Relaxed point defects in Ta3Ge (P42/n)

Each is one defect in a periodic cell, named by the atoms that it adds and removes. Nearby atoms may have rearranged, and its site needn't be the most stable one. Unless it was free, the lattice is the bulk crystal's, which may come from another functional.

Sn in place of one Ge atom (Ge15SnTa48), relaxed in r2SCAN:
64
Lattice="0 0 10.4971 0 -10.2545 -5.2486 10.2545 0 5.2486" pbc="T T T"
Ta 2.876 -9.265 -2.791
Sn 0.532 -7.953 -2.459
Ta 5.51 -9.617 -1.224
Ge 2.856 -9.772 -0.165
Ge 2.276 -5.6 -0.183
Ta 1.047 -7.847 0.241
Ta 4.106 -7.507 0.167
Ta 3.434 -3.579 1.145
Ta 1.69 -1.547 1.142
Ta 0.39 -4.488 1.242
Ta 9.598 -9.917 1.363
Ta 5.761 -5.509 1.393
Ta 6.674 -8.567 1.49
Ta 8.647 -6.79 1.462
Ge 5.597 -2.862 2.449
Ta 2.736 -9.209 2.477
Ta 2.388 -6.166 2.468
Ge 0.449 -7.983 2.8
Ge 4.658 -7.395 2.809
Ta 7.859 -4.088 2.789
Ta 1.551 -3.429 3.764
Ta 3.589 -1.694 3.778
Ta 4.5 -4.745 3.86
Ta 0.652 -0.418 3.865
Ta 5.515 -9.621 4.016
Ta 9.861 -5.69 4.04
Ta 8.526 -8.725 4.137
Ta 6.821 -6.671 4.117
Ge 2.868 -9.791 5.067
Ge 2.266 -5.594 5.06
Ta 6.157 -2.741 5.087
Ta 9.216 -2.377 5.087
Ta 1.051 -7.886 5.318
Ta 4.088 -7.509 5.411
Ge 7.972 -4.637 5.437
Ge 7.38 -0.481 5.427
Ta 3.44 -3.573 6.385
Ta 1.69 -1.547 6.39
Ta 0.386 -4.504 6.492
Ta 4.743 -0.632 6.492
Ta 9.617 -9.874 6.637
Ta 5.77 -5.503 6.642
Ta 6.674 -8.577 6.733
Ta 8.695 -6.808 6.73
Ta 2.497 -6.074 7.687
Ge 5.604 -2.856 7.692
Ge 9.776 -2.275 7.695
Ta 7.868 -4.088 8.038
Ta 7.508 -1.038 8.034
Ge 4.686 -7.387 8.059
Ta 1.558 -3.429 9.018
Ta 3.581 -1.69 9.001
Ta 4.513 -4.73 9.118
Ta 0.637 -0.39 9.1
Ta 9.863 -5.753 9.264
Ta 8.556 -8.716 9.355
Ta 6.831 -6.669 9.369
Ta 6.155 -2.747 10.34
Ta 9.227 -2.376 10.339
Ge 7.982 -4.629 10.673
Ge 7.391 -0.49 10.682
Ta 4.756 -0.653 11.719
Ge 9.782 -2.278 12.945
Ta 7.509 -1.043 13.284
